Relaxed structures: Zn(0001) on MgWO4(010) (wolframite structure)

The metal film is strained to fit the substrate, and the learned potential PET-MAD placed it. DFT then relaxed the substrate's upper half and the film's two nearest planes, with the rest of the film rigid.

The strained film alone (60 Zn atoms), relaxed in r2SCAN+rVV10:
60
Lattice="-0.0764 9.3366 0 -9.8211 0 0 0 0 30.9962" pbc="T T F"
Zn -4.23 4.782 18.248
Zn -9.47 6.027 18.165
Zn -7.528 7.897 18.189
Zn -5.498 0.426 18.268
Zn -8.12 1.053 18.276
Zn -0.93 1.664 18.257
Zn -3.548 2.292 18.27
Zn -6.169 2.919 18.264
Zn -8.802 3.533 18.255
Zn -1.598 4.157 18.285
Zn -6.855 5.407 18.293
Zn -2.28 6.642 18.28
Zn -4.904 7.278 18.27
Zn -0.33 8.512 18.29
Zn -2.951 9.139 18.253
Zn -7.043 0.001 20.613
Zn -9.664 0.628 20.614
Zn -2.466 1.252 20.635
Zn -5.093 1.877 20.616
Zn -7.712 2.499 20.619
Zn -0.517 3.119 20.628
Zn -3.141 3.746 20.613
Zn -5.767 4.37 20.629
Zn -8.397 4.99 20.602
Zn -1.181 5.613 20.618
Zn -3.817 6.233 20.62
Zn -6.447 6.861 20.608
Zn -9.059 7.47 20.611
Zn -1.866 8.099 20.616
Zn -4.492 8.725 20.628
Zn -5.505 0.431 22.917
Zn -8.129 1.054 22.917
Zn -0.932 1.676 22.917
Zn -3.556 2.298 22.917
Zn -6.18 2.921 22.917
Zn -8.805 3.543 22.917
Zn -1.607 4.166 22.917
Zn -4.231 4.788 22.917
Zn -6.856 5.411 22.917
Zn -9.48 6.033 22.917
Zn -2.283 6.655 22.917
Zn -4.907 7.278 22.917
Zn -7.531 7.9 22.917
Zn -0.334 8.523 22.917
Zn -2.958 9.145 22.917
Zn -7.03 0.016 25.288
Zn -9.654 0.639 25.288
Zn -2.457 1.261 25.288
Zn -5.081 1.883 25.288
Zn -7.705 2.506 25.288
Zn -0.508 3.128 25.288
Zn -3.132 3.751 25.288
Zn -5.756 4.373 25.288
Zn -8.38 4.996 25.288
Zn -1.183 5.618 25.288
Zn -3.807 6.24 25.288
Zn -6.431 6.863 25.288
Zn -9.055 7.485 25.288
Zn -1.858 8.108 25.288
Zn -4.482 8.73 25.288

The substrate's slab alone (16 Mg, 64 O and 16 W atoms), relaxed in r2SCAN+rVV10:
96
Lattice="-0.0764 9.3366 0 -9.8211 0 0 0 0 30.9962" pbc="T T F"
O -7.014 1.219 5.506
O -2.103 1.219 5.506
O -5.277 3.473 5.5
O -0.366 3.473 5.5
O -7.052 5.887 5.506
O -2.141 5.887 5.506
O -5.315 8.141 5.5
O -0.404 8.141 5.5
Mg -8.58 0.012 6.029
Mg -3.67 0.012 6.029
Mg -8.618 4.68 6.029
Mg -3.708 4.68 6.029
W -6.146 2.351 6.571
W -1.236 2.351 6.571
W -6.184 7.019 6.571
W -1.274 7.019 6.571
O -9.547 1.311 7.076
O -4.637 1.311 7.076
O -7.661 3.373 7.076
O -2.75 3.373 7.076
O -9.586 5.98 7.076
O -4.675 5.98 7.076
O -7.699 8.041 7.076
O -2.789 8.041 7.076
O -7.08 1.317 8.265
O -2.169 1.317 8.265
O -5.231 3.356 8.261
O -0.32 3.356 8.261
O -7.118 5.985 8.265
O -2.207 5.985 8.265
O -5.269 8.024 8.261
O -0.358 8.024 8.261
W -8.609 2.331 8.715
W -3.699 2.331 8.715
W -8.648 7 8.715
W -3.737 7 8.715
Mg -6.138 0 9.537
Mg -1.228 0 9.537
Mg -6.176 4.668 9.537
Mg -1.266 4.668 9.537
O -9.345 1.133 9.819
O -4.435 1.133 9.819
O -7.88 3.535 9.819
O -2.97 3.535 9.819
O -9.383 5.802 9.819
O -4.473 5.802 9.819
O -7.918 8.203 9.819
O -3.008 8.203 9.819
O -6.89 1.133 11.195
O -1.979 1.133 11.195
O -5.425 3.535 11.195
O -0.514 3.535 11.195
O -6.928 5.802 11.195
O -2.017 5.802 11.195
O -5.463 8.203 11.195
O -0.552 8.203 11.195
Mg -8.594 0 11.476
Mg -3.683 0 11.476
Mg -8.632 4.668 11.476
Mg -3.721 4.668 11.476
W -6.158 2.335 12.298
W -1.248 2.335 12.298
W -6.196 7.004 12.298
W -1.286 7.004 12.298
O -9.537 1.313 12.75
O -4.627 1.313 12.75
O -7.688 3.352 12.748
O -2.777 3.352 12.748
O -9.576 5.981 12.75
O -4.665 5.981 12.75
O -7.726 8.021 12.748
O -2.816 8.021 12.748
O -7.105 1.3 13.937
O -2.194 1.3 13.937
O -5.216 3.36 13.936
O -0.305 3.36 13.936
O -7.143 5.968 13.937
O -2.232 5.968 13.937
O -5.254 8.028 13.936
O -0.344 8.028 13.936
W -8.617 2.326 14.442
W -3.707 2.326 14.442
W -8.655 6.994 14.442
W -3.745 6.994 14.442
Mg -6.182 4.662 14.98
Mg -1.271 4.662 14.98
Mg -6.22 9.33 14.98
Mg -1.31 9.33 14.98
O -9.486 1.201 15.508
O -4.576 1.201 15.508
O -7.749 3.455 15.505
O -2.838 3.455 15.505
O -9.525 5.87 15.508
O -4.614 5.87 15.508
O -7.787 8.123 15.505
O -2.876 8.123 15.505

The strained film alone (60 Zn atoms), relaxed in r2SCAN+rVV10:
60
Lattice="-0.0764 9.3366 0 -9.8211 0 0 0 0 30.9962" pbc="T T F"
Zn -5.382 0.475 17.839
Zn -8.006 1.097 17.839
Zn -0.809 1.72 17.839
Zn -3.433 2.342 17.839
Zn -6.057 2.964 17.839
Zn -8.681 3.587 17.839
Zn -1.484 4.209 17.839
Zn -4.108 4.832 17.839
Zn -6.732 5.454 17.839
Zn -9.356 6.077 17.839
Zn -2.159 6.699 17.839
Zn -4.783 7.321 17.839
Zn -7.407 7.944 17.839
Zn -0.21 8.566 17.839
Zn -2.834 9.189 17.839
Zn -6.923 0.048 20.22
Zn -9.547 0.67 20.22
Zn -2.35 1.293 20.22
Zn -4.974 1.915 20.22
Zn -7.598 2.538 20.22
Zn -0.401 3.16 20.22
Zn -3.025 3.783 20.22
Zn -5.649 4.405 20.22
Zn -8.273 5.028 20.22
Zn -1.076 5.65 20.22
Zn -3.7 6.272 20.22
Zn -6.324 6.895 20.22
Zn -8.948 7.517 20.22
Zn -1.751 8.14 20.22
Zn -4.375 8.762 20.22
Zn -5.371 0.472 22.533
Zn -7.995 1.094 22.533
Zn -0.798 1.717 22.533
Zn -3.422 2.339 22.533
Zn -6.046 2.962 22.533
Zn -8.67 3.584 22.533
Zn -1.473 4.207 22.533
Zn -4.097 4.829 22.533
Zn -6.721 5.451 22.533
Zn -9.345 6.074 22.533
Zn -2.148 6.696 22.533
Zn -4.772 7.319 22.533
Zn -7.397 7.941 22.533
Zn -0.199 8.564 22.533
Zn -2.823 9.186 22.533
Zn -6.896 0.057 24.903
Zn -9.52 0.679 24.903
Zn -2.322 1.302 24.903
Zn -4.947 1.924 24.903
Zn -7.571 2.547 24.903
Zn -0.374 3.169 24.903
Zn -2.998 3.792 24.903
Zn -5.622 4.414 24.903
Zn -8.246 5.037 24.903
Zn -1.049 5.659 24.903
Zn -3.673 6.281 24.903
Zn -6.297 6.904 24.903
Zn -8.921 7.526 24.903
Zn -1.724 8.149 24.903
Zn -4.348 8.771 24.903
